Relaxed surfaces of Ca3Sc2Si3O12 (Ia-3d)

Miller indices refer to the conventional cell with roughly a = 12.2 Å. A slab's termination, or an adsorbate's site, needn't be the most stable one. Unless it was free, the lattice is the bulk crystal's, which may come from another functional.

A (210) slab (48 Ca, 192 O, 32 Sc and 48 Si atoms), relaxed in r2SCAN with the first 124 atoms held:
320
Lattice="12.2421 0 0 0 27.3742 0 0 0 25.9697" pbc="T T F"
O 8.062 5.806 10.964
O 5.504 11.377 11.028
O 10.301 19.493 10.964
O 0.617 25.065 11.028
O 8.565 13.099 11.188
O 9.798 26.786 11.188
O 11.123 2.085 11.285
O 7.24 15.772 11.285
O 0.617 12.258 11.469
O 5.504 25.945 11.469
Sc 3.061 1.369 11.616
Sc 9.182 1.369 11.616
Ca 3.061 4.79 11.616
Si 9.182 4.79 11.616
Ca 1.53 8.212 11.616
Si 4.591 8.212 11.616
Ca 7.651 8.212 11.616
Si 10.712 8.212 11.616
O 11.75 9.489 11.565
Ca 3.061 11.634 11.616
Si 9.182 11.634 11.616
Sc 3.061 15.056 11.616
Sc 9.182 15.056 11.616
Ca 3.061 18.478 11.616
Si 9.182 18.478 11.616
Si 1.53 21.899 11.616
Ca 4.591 21.899 11.616
Si 7.651 21.899 11.616
Ca 10.712 21.899 11.616
O 6.613 23.176 11.565
Ca 3.061 25.321 11.616
Si 9.182 25.321 11.616
O 11.75 6.935 11.667
O 6.613 20.622 11.667
O 0.617 4.166 11.764
O 5.504 17.853 11.764
O 7.24 0.652 11.948
O 11.123 14.34 11.948
O 8.565 3.325 12.044
O 9.798 17.012 12.044
O 5.504 5.047 12.204
O 0.617 18.734 12.204
Si 0 2.737 12.3
Ca 6.121 2.737 12.3
O 3.553 7.16 12.341
O 8.062 10.618 12.269
Ca 0 16.425 12.3
Si 6.121 16.425 12.3
O 2.568 20.847 12.341
O 10.301 24.305 12.269
O 1.119 1.533 12.388
O 5.002 15.22 12.388
O 5.629 8.938 12.668
O 0.492 22.625 12.668
O 10.301 11.722 12.82
O 8.062 25.409 12.82
O 3.677 2.885 12.925
O 9.674 8.263 12.893
O 2.444 16.572 12.925
O 8.689 21.95 12.893
O 9.798 5.327 13.045
Sc 0 10.95 12.985
Sc 6.121 10.95 12.985
O 8.565 19.015 13.045
Sc 0 24.637 12.985
Sc 6.121 24.637 12.985
O 1.941 10.178 13.149
O 2.568 13.636 13.077
O 4.18 23.865 13.149
O 3.553 27.323 13.077
O 6.613 12.962 13.301
O 11.75 26.649 13.301
O 9.674 1.052 13.628
O 7.24 6.679 13.582
O 8.689 14.739 13.628
O 11.123 20.366 13.582
Ca 0 5.475 13.669
Si 6.121 5.475 13.669
O 4.18 11.281 13.701
Si 0 19.162 13.669
Ca 6.121 19.162 13.669
O 1.941 24.968 13.701
O 11.625 3.165 13.766
O 6.738 16.852 13.766
O 2.444 4.887 13.926
O 3.677 18.574 13.926
O 1.119 7.56 14.022
O 5.002 21.247 14.022
O 6.738 4.046 14.206
O 11.625 17.733 14.206
O 5.629 1.277 14.302
O 0.492 14.964 14.302
Ca 1.53 0 14.354
Si 4.591 0 14.354
Ca 7.651 0 14.354
Si 10.712 0 14.354
Si 3.061 3.422 14.354
Ca 9.182 3.422 14.354
Sc 3.061 6.844 14.354
Sc 9.182 6.844 14.354
Si 3.061 10.265 14.354
Ca 9.182 10.265 14.354
O 0.492 12.41 14.405
Si 1.53 13.687 14.354
Ca 4.591 13.687 14.354
Si 7.651 13.687 14.354
Ca 10.712 13.687 14.354
Si 3.061 17.109 14.354
Ca 9.182 17.109 14.354
Sc 3.061 20.531 14.354
Sc 9.182 20.531 14.354
Si 3.061 23.952 14.354
Ca 9.182 23.952 14.354
O 5.629 26.097 14.405
O 11.625 9.641 14.501
O 6.738 23.328 14.501
O 5.002 6.127 14.685
O 1.119 19.814 14.685
O 3.677 8.8 14.781
O 2.444 22.487 14.781
O 6.738 10.522 14.941
O 11.625 24.209 14.941
O 1.941 2.406 15.006
O 4.18 16.093 15.006
O 1.971 1.969 7.567
O 2.265 26.413 7.583
Sc 0.824 0.217 7.718
Sc 6.247 0.153 7.696
O 6.793 1.963 7.678
O 8.46 8.195 7.713
O 11.379 15.59 7.664
O 3.367 16.406 7.721
O 9.97 21.835 7.694
O 3.652 11.671 7.813
Ca 6.242 8.084 7.993
O 7.244 23.205 8.049
O 11.102 9.468 8.116
O 4.416 0.281 8.189
O 8.804 3.794 8.183
O 3.742 7.607 8.186
O 1.723 13.505 8.204
O 9.448 17.468 8.159
O 2.563 21.319 8.226
Ca 12.171 21.706 8.184
Ca 1.3 15.634 8.416
O 6.816 6.024 8.468
Si 12.075 8.303 8.525
O 11.598 19.715 8.461
O 6.747 20.467 8.511
Si 6.365 21.964 8.51
Ca 9.018 6.208 8.618
O 11.661 6.778 8.603
Ca 9.407 19.666 8.586
O 1.201 23.977 8.579
Sc 3.304 9.854 8.724
O 5.271 9.981 8.688
Si 10.524 16.394 8.738
Ca 4.54 2.707 8.811
Si 7.774 2.739 8.785
Sc 9.232 23.073 8.81
O 11.809 26.182 8.831
Si 3.314 26.588 8.8
Si 1.385 2.63 8.931
O 0.513 3.987 8.871
Sc 9.111 9.472 8.938
Si 2.845 12.618 8.855
O 5.603 15.271 8.926
Si 4.461 16.44 8.885
O 5.459 17.795 8.899
Sc 2.985 23.226 8.934
O 7.158 12.006 9.019
Ca 9.32 13.146 8.998
Ca 7.511 16.559 9.029
Ca 9.337 26.694 9.045
Ca 10.675 3.001 9.144
O 1.216 8.808 9.053
O 5.033 22.584 9.136
O 0.23 1.436 9.192
Si 2.876 20.08 9.168
O 3.962 25.132 9.164
O 4.219 5.023 9.392
Si 3.645 6.568 9.371
O 8.796 1.581 9.484
Ca 12.184 11.145 9.538
O 1.963 18.866 9.478
O 11.072 23.669 9.522
Si 0.067 24.699 9.496
O 6.787 26.962 9.479
Si 6.29 10.81 9.647
O 2.17 11.249 9.64
O 11.461 13.24 9.569
O 9.444 15.338 9.556
Ca 6.276 24.584 9.733
O 6.631 3.289 9.833
O 11.613 17.031 9.837
O 7.284 9.494 9.913
O 2.582 2.711 10.054
Sc 6.247 5.347 10.095
Sc 12.145 18.982 10.116
O 4.164 20.125 10.096
O 8.58 24.876 10.142
Sc 0.084 5.54 10.172
O 2.184 6.369 10.152
O 9.792 11.059 10.207
O 3.608 13.361 10.165
Sc 6.128 19.093 10.205
O 2.575 27.167 10.155
O 9.737 8.092 10.327
O 3.525 16.483 10.266
O 8.604 21.896 10.296
O 5.103 7.219 10.385
O 8.029 18.429 10.429
O 10.367 4.766 10.469
Ca 6.001 13.727 10.501
O 0.606 21.248 10.46
O 4.995 1.194 10.821
O 1.12 14.854 10.838
O 3.575 9.246 10.884
Si 12.218 13.69 10.914
O 2.623 22.97 10.857
Si 6.11 0.003 10.97
Ca 12.193 27.349 11.008
Ca 6.072 8.238 14.962
Si 12.231 8.21 15
O 11.116 7.018 15.149
O 8.744 12.616 15.113
O 7.241 20.733 15.132
Si 6.097 21.896 15.056
O 9.696 26.341 15.085
O 4.246 3.446 15.5
O 6.728 14.338 15.509
O 1.907 17.158 15.541
Ca 12.122 21.859 15.469
O 3.616 0.121 15.643
O 11.224 0.994 15.584
O 2.483 13.69 15.674
O 9.646 19.104 15.704
O 8.305 1.843 15.818
Sc 6.205 2.672 15.798
O 8.696 8.419 15.815
O 2.459 10.71 15.828
Sc 0.007 16.493 15.765
O 9.729 22.225 15.804
O 3.671 24.527 15.763
Sc 0.126 2.865 15.875
O 8.704 5.501 15.916
O 10.285 15.462 15.873
Sc 6.024 16.604 15.853
O 0.51 4.923 16.136
O 5.492 18.556 16.132
O 1.163 26.092 16.057
Ca 0.155 11.002 16.237
O 8.291 24.338 16.33
Si 0.169 24.776 16.322
O 4.951 11.917 16.448
O 3.323 20.249 16.413
O 5.34 22.347 16.401
Ca 6.063 24.441 16.432
O 2.675 6.631 16.485
O 0.666 8.624 16.491
Si 6.188 10.887 16.473
O 8.084 16.72 16.492
Si 9.766 1.644 16.599
O 10.34 3.189 16.578
Ca 4.554 5.211 16.826
O 6.351 6.777 16.777
O 10.083 10.454 16.806
O 11.154 13.003 16.834
Si 8.997 15.506 16.802
Ca 3.216 8.892 16.925
Ca 1.39 19.028 16.94
O 7.337 26.778 16.917
Si 7.506 5.582 17.039
Sc 9.106 12.36 17.036
O 11.724 20.315 17.043
Ca 3.198 22.441 16.971
O 1.037 23.581 16.95
Sc 2.99 26.114 17.032
O 6.634 4.226 17.099
O 5.688 9.405 17.139
O 11.58 17.792 17.071
Si 10.582 19.146 17.084
Si 8.966 22.969 17.115
Si 1.653 5.473 17.185
Ca 10.661 5.506 17.159
Si 9.435 8.998 17.17
Sc 3.11 12.513 17.16
Si 4.403 19.193 17.232
Sc 9.425 25.732 17.245
O 11.392 25.605 17.282
O 5.54 1.434 17.367
Ca 2.897 2.004 17.351
O 7.322 11.61 17.39
Ca 3.286 15.92 17.384
Si 5.954 27.284 17.445
O 0.695 2.188 17.502
Si 0.244 13.622 17.46
O 0.626 15.12 17.459
O 5.477 15.872 17.509
Ca 7.421 19.953 17.554
O 8.684 14.267 17.744
O 9.864 0.605 17.784
O 2.683 4.418 17.787
O 10.537 7.932 17.781
Ca 6.05 13.88 17.785
O 3.327 18.118 17.811
O 7.844 22.081 17.765
O 1.123 12.382 17.921
O 4.981 26.119 17.853
Ca 0.121 0.128 17.977
O 9.488 19.181 18.249
O 9.773 23.916 18.156
O 2.339 0.017 18.257
O 0.672 6.25 18.292
Sc 6.945 7.995 18.252
Sc 0.125 8.06 18.273
O 3.848 13.751 18.276
O 5.258 19.997 18.306
O 8.093 6.243 18.402
O 8.386 9.174 18.386

A (210) slab (48 Ca, 192 O, 32 Sc and 48 Si atoms), relaxed in r2SCAN with the first 140 atoms held:
320
Lattice="12.2421 0 0 0 27.3742 0 0 0 27.5315" pbc="T T F"
O 11.123 3.942 11.625
O 7.24 17.629 11.625
Si 0 2.737 11.713
Ca 6.121 2.737 11.713
O 1.941 8.544 11.745
O 9.674 12.002 11.672
Ca 0 16.425 11.713
Si 6.121 16.425 11.713
O 4.18 22.231 11.745
O 8.689 25.689 11.672
O 6.738 0.428 11.809
O 11.625 14.115 11.809
O 3.677 2.15 11.969
O 2.444 15.837 11.969
O 5.002 4.822 12.066
O 1.119 18.509 12.066
O 11.625 1.309 12.25
O 6.738 14.996 12.25
O 5.629 12.227 12.346
O 0.492 25.914 12.346
Si 3.061 0.684 12.397
Ca 9.182 0.684 12.397
Sc 3.061 4.106 12.397
Sc 9.182 4.106 12.397
Si 3.061 7.528 12.397
Ca 9.182 7.528 12.397
O 5.629 9.673 12.448
Ca 1.53 10.95 12.397
Si 4.591 10.95 12.397
Ca 7.651 10.95 12.397
Si 10.712 10.95 12.397
Si 3.061 14.371 12.397
Ca 9.182 14.371 12.397
Sc 3.061 17.793 12.397
Sc 9.182 17.793 12.397
Si 3.061 21.215 12.397
Ca 9.182 21.215 12.397
O 0.492 23.36 12.448
Si 1.53 24.637 12.397
Ca 4.591 24.637 12.397
Si 7.651 24.637 12.397
Ca 10.712 24.637 12.397
O 6.738 6.904 12.544
O 11.625 20.591 12.544
O 1.119 3.39 12.729
O 5.002 17.077 12.729
O 2.444 6.063 12.825
O 3.677 19.75 12.825
O 11.625 7.785 12.985
O 1.941 13.356 13.05
O 6.738 21.472 12.985
O 4.18 27.043 13.05
Ca 0 5.475 13.081
Si 6.121 5.475 13.081
O 9.674 9.897 13.122
Si 0 19.162 13.081
Ca 6.121 19.162 13.081
O 8.689 23.585 13.122
O 7.24 4.271 13.169
O 11.123 17.958 13.169
O 11.75 11.675 13.449
O 6.613 25.362 13.449
O 1.941 0.772 13.601
O 4.18 14.459 13.601
O 9.798 5.622 13.706
O 3.553 11.001 13.674
O 8.565 19.309 13.706
O 2.568 24.688 13.674
Sc 0 0 13.766
Sc 6.121 0 13.766
O 3.677 8.065 13.826
Sc 0 13.687 13.766
Sc 6.121 13.687 13.766
O 2.444 21.752 13.826
O 9.674 2.686 13.858
O 8.062 12.915 13.93
O 8.689 16.373 13.858
O 10.301 26.602 13.93
O 5.629 2.012 14.082
O 0.492 15.699 14.082
O 3.553 3.79 14.409
O 1.119 9.416 14.363
O 2.568 17.477 14.409
O 5.002 23.104 14.363
O 8.062 0.331 14.482
O 5.504 5.903 14.547
Si 0 8.212 14.45
Ca 6.121 8.212 14.45
O 10.301 14.019 14.482
O 0.617 19.59 14.547
Ca 0 21.899 14.45
Si 6.121 21.899 14.45
O 8.565 7.624 14.707
O 9.798 21.312 14.707
O 7.24 10.297 14.803
O 11.123 23.984 14.803
O 0.617 6.783 14.987
O 5.504 20.471 14.987
Ca 1.53 2.737 15.134
Si 4.591 2.737 15.134
Ca 7.651 2.737 15.134
Si 10.712 2.737 15.134
O 11.75 4.014 15.083
Ca 3.061 6.159 15.134
Si 9.182 6.159 15.134
Sc 3.061 9.581 15.134
Sc 9.182 9.581 15.134
Ca 3.061 13.003 15.134
Si 9.182 13.003 15.134
Si 1.53 16.425 15.134
Ca 4.591 16.425 15.134
Si 7.651 16.425 15.134
Ca 10.712 16.425 15.134
O 6.613 17.701 15.083
Ca 3.061 19.846 15.134
Si 9.182 19.846 15.134
Sc 3.061 23.268 15.134
Sc 9.182 23.268 15.134
Ca 3.061 26.69 15.134
Si 9.182 26.69 15.134
O 11.75 1.46 15.186
O 6.613 15.148 15.186
O 5.504 12.379 15.282
O 0.617 26.066 15.282
O 11.123 8.865 15.466
O 7.24 22.552 15.466
O 9.798 11.537 15.562
O 8.565 25.225 15.562
O 0.617 13.259 15.722
O 5.504 26.946 15.722
O 8.062 5.143 15.787
Ca 0 10.95 15.819
Si 6.121 10.95 15.819
O 10.301 18.831 15.787
Si 0 24.637 15.819
Ca 6.121 24.637 15.819
O 3.553 1.685 15.86
O 5.002 9.746 15.906
O 2.568 15.372 15.86
O 1.119 23.433 15.906
O 7.425 11.571 8.031
O 10.938 25.259 8.031
O 8.724 7.642 8.353
O 9.639 21.329 8.353
O 0.694 4.823 8.568
O 8.765 6.166 8.564
O 5.427 18.51 8.568
O 9.598 19.853 8.564
O 9.424 3.058 8.896
O 8.939 16.745 8.896
O 9.72 10.095 9.021
Ca 11.939 10.731 9.013
O 4.922 12.235 8.981
O 8.643 23.782 9.021
Ca 6.424 24.418 9.013
O 1.199 25.922 8.981
O 2.615 6.77 9.131
O 1.905 10.696 9.107
Si 6.234 11.2 9.058
O 3.506 20.457 9.131
O 4.216 24.383 9.107
Si 12.129 24.887 9.058
Ca 10.812 4.741 9.298
Ca 7.552 18.428 9.298
O 5.614 9.709 9.383
Sc 8.929 12.098 9.431
O 11.009 12.607 9.422
O 0.507 23.396 9.383
Sc 9.434 25.785 9.431
O 7.354 26.294 9.422
O 7.119 1.496 9.494
O 11.245 15.183 9.494
Si 1.607 5.586 9.61
Si 9.258 8.661 9.597
Ca 3.258 8.966 9.59
Si 4.514 19.273 9.61
Si 9.105 22.348 9.597
Ca 2.863 22.653 9.59
O 6.55 6.855 9.712
Sc 2.97 12.248 9.681
O 11.813 20.542 9.712
Sc 3.151 25.935 9.681
Si 8.729 1.952 9.772
Ca 2.639 2.26 9.771
O 6.65 4.36 9.759
Si 7.629 5.63 9.782
Ca 4.654 5.664 9.844
Si 9.634 15.639 9.772
Ca 3.482 15.947 9.771
O 11.713 18.047 9.759
Si 10.734 19.317 9.782
Ca 1.468 19.352 9.844
O 1.204 13.521 9.868
O 4.917 27.208 9.868
O 9.602 0.532 9.965
O 8.761 14.219 9.965
Si 6.503 0.106 10.142
Si 11.86 13.793 10.142
O 0.58 2.315 10.272
O 2.702 4.455 10.347
O 10.505 7.88 10.298
O 5.542 16.002 10.272
O 3.419 18.142 10.347
O 7.858 21.568 10.298
Ca 0.042 0.068 10.391
O 7.145 11.705 10.392
Ca 6.079 13.755 10.391
O 11.218 25.392 10.392
O 0.568 6.186 10.785
O 8.167 8.882 10.824
O 5.554 19.873 10.785
O 10.197 22.57 10.824
Sc 6.171 8.359 10.885
Sc 12.192 22.046 10.885
O 2.417 0.179 10.98
O 8.728 5.563 11.011
O 3.704 13.866 10.98
O 9.635 19.25 11.011
Sc 0.043 8.076 11.147
Sc 6.078 21.763 11.147
O 3.53 10.944 11.169
O 2.591 24.632 11.169
O 8.518 2.523 11.341
O 4.236 7.524 11.264
O 9.845 16.21 11.341
O 1.885 21.211 11.264
O 11.788 10.217 11.362
O 6.575 23.904 11.362
O 5.67 3.454 16.196
O 0.451 17.141 16.196
Sc 6.149 5.528 16.324
O 10.335 6.177 16.315
Sc 12.214 19.215 16.324
O 8.028 19.864 16.315
O 9.668 2.782 16.442
O 8.695 16.469 16.442
Sc 0.115 5.425 16.617
O 2.572 11.197 16.613
O 8.617 13.499 16.62
Sc 6.006 19.112 16.617
O 3.549 24.885 16.613
O 9.746 27.186 16.62
O 2.022 4.843 16.807
O 2.491 8.233 16.766
O 4.099 18.53 16.807
O 3.63 21.92 16.766
O 6.63 7.453 16.856
O 11.733 21.14 16.856
Ca 12.171 0.066 17.035
Ca 6.192 13.753 17.035
O 4.371 5.81 17.123
O 1.75 19.497 17.123
O 1.003 2.085 17.166
O 5.118 15.772 17.166
O 8.712 9.268 17.295
O 6.827 11.369 17.283
Si 0.141 13.646 17.28
O 9.651 22.955 17.295
O 11.536 25.056 17.283
Si 5.98 27.333 17.28
O 7.248 1.061 17.357
O 11.115 14.749 17.357
Ca 10.616 7.995 17.618
O 0.141 9.55 17.637
O 3.985 13.226 17.646
Ca 7.747 21.682 17.618
O 5.98 23.237 17.637
O 2.136 26.913 17.646
Ca 9.32 11.539 17.745
Ca 9.043 25.226 17.745
Sc 9.271 1.397 17.769
Sc 9.092 15.084 17.769
Ca 9.461 4.843 17.913
O 0.345 7.014 17.919
Si 7.687 8.064 17.928
Si 1.292 8.323 17.884
O 11.813 12.208 17.934
Ca 8.902 18.53 17.913
O 5.776 20.701 17.919
Si 10.676 21.751 17.928
Si 4.829 22.01 17.884
O 6.55 25.895 17.934
Si 3.182 5.018 18.002
Si 3.304 11.779 17.982
Si 2.939 18.705 18.002
Si 2.817 25.466 17.982
O 4.83 0.736 18.143
Sc 2.767 1.624 18.092
O 1.291 14.423 18.143
Sc 3.354 15.312 18.092
O 11.712 4.092 18.181
O 6.651 17.779 18.181
Ca 5.775 2.704 18.356
O 3.697 3.498 18.385
Ca 4.157 7.86 18.393
Ca 0.346 16.391 18.356
O 2.424 17.185 18.385
Ca 1.964 21.547 18.393
Si 0.14 2.62 18.496
O 8.703 6.95 18.509
Si 5.981 16.307 18.496
O 9.66 20.637 18.509
O 11.085 1.554 18.577
O 4.384 10.699 18.613
O 7.278 15.241 18.577
O 1.737 24.387 18.613
O 6.695 8.78 19.047
Sc 6.221 10.635 19
O 11.668 22.467 19.047
Sc 12.142 24.322 19
O 2.963 6.103 19.139
Sc 0.792 10.758 19.11
O 3.158 19.79 19.139
Sc 5.329 24.445 19.11
O 1.893 9.01 19.237
O 2.223 11.947 19.179
O 4.228 22.697 19.237
O 3.898 25.634 19.179
O 1.33 2.264 19.524
O 4.791 15.951 19.524

A (211) slab (36 Ca, 144 O, 24 Sc and 36 Si atoms), relaxed in r2SCAN with the first 104 atoms held:
240
Lattice="10.602 0 0 0 17.313 0 0 0 29.7419" pbc="T T F"
Si 4.417 1.082 11.729
Si 9.718 7.574 11.729
Ca 4.417 9.739 11.729
Ca 9.718 16.231 11.729
O 6.019 0.784 11.967
O 0.718 7.872 11.967
O 10.122 11.176 12.047
O 4.821 14.794 12.047
O 7.062 12.897 12.236
O 1.761 13.073 12.236
O 2.247 10.377 12.508
O 7.548 15.592 12.508
O 9.409 3.392 12.55
O 6.494 3.544 12.638
O 1.193 5.113 12.638
O 4.108 5.265 12.55
O 4.252 11.96 12.601
O 9.553 14.009 12.601
O 8.829 0.937 12.961
Ca 2.65 3.246 12.978
Ca 7.951 5.41 12.978
O 3.528 7.72 12.961
Si 2.65 11.903 12.978
Si 7.951 14.067 12.978
O 3.528 1.025 13.113
O 8.829 7.632 13.113
O 8.117 10.465 13.464
O 2.816 15.504 13.464
Sc 1.767 0 13.603
Sc 7.068 0 13.603
Si 9.718 2.164 13.603
Si 4.417 6.492 13.603
Sc 1.767 8.656 13.603
Sc 7.068 8.656 13.603
Si 9.718 10.821 13.603
Si 4.417 15.149 13.603
O 0.718 1.809 13.742
O 6.019 6.848 13.742
O 5.307 9.681 14.093
O 0.006 16.288 14.093
Si 6.184 3.246 14.228
Si 0.883 5.41 14.228
O 0.006 9.593 14.245
Ca 6.184 11.903 14.228
Ca 0.883 14.067 14.228
O 5.307 16.376 14.245
O 4.583 3.304 14.605
O 9.884 5.353 14.605
O 2.341 12.2 14.568
O 7.642 13.769 14.568
O 6.588 1.721 14.698
O 1.287 6.936 14.698
O 10.028 12.048 14.656
O 4.727 13.921 14.656
O 1.773 4.24 14.97
O 7.074 4.416 14.97
O 9.315 2.519 15.159
O 4.014 6.137 15.159
O 2.816 9.441 15.239
O 8.117 16.529 15.239
Ca 4.417 1.082 15.477
Ca 9.718 7.574 15.477
Si 4.417 9.739 15.477
Si 9.718 16.231 15.477
O 2.247 0.088 15.641
O 7.548 8.569 15.641
O 4.727 11.264 16.014
O 10.028 14.706 16.014
Ca 0.883 2.164 16.102
Sc 3.534 4.328 16.102
Sc 8.835 4.328 16.102
Ca 6.184 6.492 16.102
Ca 0.883 10.821 16.102
Sc 3.534 12.985 16.102
Sc 8.835 12.985 16.102
Ca 6.184 15.149 16.102
O 7.642 11.264 16.19
O 2.341 14.706 16.19
O 10.122 0.088 16.563
O 4.821 8.569 16.563
Ca 7.951 1.082 16.727
Ca 2.65 7.574 16.727
Si 7.951 9.739 16.727
Si 2.65 16.231 16.727
O 3.054 2.519 17.045
O 8.355 6.137 17.045
O 9.553 9.441 16.965
O 4.252 16.529 16.965
O 10.596 4.24 17.234
O 5.295 4.416 17.234
O 5.781 1.721 17.506
O 0.48 6.936 17.506
O 2.341 12.048 17.548
O 7.642 13.921 17.548
O 7.786 3.304 17.599
O 2.485 5.353 17.599
O 10.028 12.2 17.636
O 4.727 13.769 17.636
Si 6.184 3.246 17.976
Si 0.883 5.41 17.976
O 1.761 9.593 17.958
Ca 6.184 11.903 17.976
Ca 0.883 14.067 17.976
O 7.062 16.376 17.958
O 8.829 1.515 7.7
O 3.528 7.141 7.7
O 2.773 11.155 7.697
O 5.981 12.118 7.663
O 0.68 13.851 7.663
O 8.074 14.815 7.697
Ca 10.182 11.991 7.879
Ca 4.881 13.978 7.879
O 0.547 2.965 8.025
O 5.848 5.691 8.025
O 5.267 9.593 8.109
O 10.568 16.376 8.109
O 4.6 1.83 8.165
O 9.901 6.826 8.165
Sc 3.398 9.183 8.178
Sc 8.699 16.787 8.178
O 10.443 9.865 8.378
O 5.142 16.104 8.378
Si 9.832 2.347 8.628
Si 4.531 6.31 8.628
Sc 8.925 8.765 8.622
Si 6.18 10.838 8.581
Si 0.879 15.131 8.581
Sc 3.624 17.205 8.622
O 7.764 10.412 8.673
O 2.463 15.558 8.673
Si 5.98 1.972 8.893
Ca 2.554 3.263 8.851
Ca 7.855 5.393 8.851
Si 0.679 6.684 8.893
Si 2.702 11.685 9.216
Si 8.003 14.285 9.216
O 6.918 0.793 9.342
O 2.071 1.075 9.276
O 7.372 7.581 9.276
O 1.617 7.864 9.342
O 6.408 3.329 9.603
O 9.165 3.543 9.621
O 3.864 5.113 9.621
O 1.107 5.327 9.603
O 1.158 11.965 9.722
O 3.651 12.948 9.709
O 8.952 13.021 9.709
O 6.459 14.004 9.722
O 10.077 1.209 9.966
O 4.776 7.447 9.966
O 3.094 10.228 9.959
O 8.395 15.741 9.959
O 5.862 11.139 10.232
O 0.561 14.83 10.232
Si 1.057 1.215 10.491
Si 6.358 7.441 10.491
Ca 0.821 9.786 10.47
Ca 6.122 16.184 10.47
O 9.303 8.757 10.697
O 4.002 17.213 10.697
Sc 10.542 4.3 11.026
Sc 5.241 4.357 11.026
Ca 8.016 10.87 10.975
Sc 5.33 12.939 11.021
Sc 0.029 13.03 11.021
Ca 2.715 15.1 10.975
Ca 7.896 2.165 11.112
O 1.302 2.743 11.074
O 6.603 5.913 11.074
Ca 2.595 6.492 11.112
O 4.17 2.596 11.184
O 9.471 6.061 11.184
O 1.174 0.038 11.628
O 6.475 8.618 11.628
O 7.049 9.635 18.12
O 1.748 16.334 18.12
O 1.053 1.88 18.587
Si 2.667 2.15 18.565
Si 7.968 6.506 18.565
O 6.354 6.777 18.587
Sc 0.018 8.745 18.576
Sc 5.248 8.699 18.563
Si 2.678 10.834 18.562
Si 7.979 15.136 18.562
Sc 5.319 17.225 18.576
Sc 10.549 17.271 18.563
O 4.276 10.447 18.754
O 9.577 15.523 18.754
O 3.555 0.952 19.225
O 8.818 1.063 19.158
Ca 9.678 3.204 19.203
Ca 4.377 5.453 19.203
O 3.517 7.594 19.158
O 8.856 7.705 19.225
Si 9.698 11.887 19.232
Si 4.397 14.082 19.232
O 8.1 11.943 19.548
O 2.799 14.026 19.548
O 5.861 3.543 19.584
O 0.56 5.114 19.584
O 3.01 3.384 19.678
O 8.311 5.272 19.678
O 10.07 10.351 19.783
O 4.769 15.618 19.783
O 2.218 11.222 20.034
O 7.519 14.747 20.034
O 5.195 12.988 20.135
O 10.496 12.982 20.135
O 6.303 0.714 20.349
O 1.002 7.942 20.349
Ca 7.811 9.822 20.428
Ca 2.51 16.148 20.428
Si 7.939 1.004 20.564
Si 2.638 7.652 20.564
O 0.544 0.152 20.658
O 5.845 8.505 20.658
Ca 4.54 1.993 20.925
Sc 7.123 4.275 20.897
Sc 1.822 4.382 20.897
Ca 9.841 6.664 20.925
O 8.062 2.585 21.092
O 2.761 6.072 21.092
Sc 7.061 12.872 21.137
Sc 1.76 13.097 21.137
Si 1.201 1.386 21.361
O 0.548 2.833 21.401
O 5.849 5.824 21.401
Si 6.502 7.271 21.361
Ca 4.313 10.864 21.377
Ca 9.614 15.105 21.377
O 3.094 8.79 21.584
O 8.395 17.179 21.584
Ca 1.251 10.105 21.651
O 6.543 11.08 21.693
O 1.242 14.889 21.693
Ca 6.552 15.864 21.651
O 2.654 1.215 21.936
O 7.955 7.441 21.936
O 2.354 11.803 22.464
O 7.655 14.166 22.464
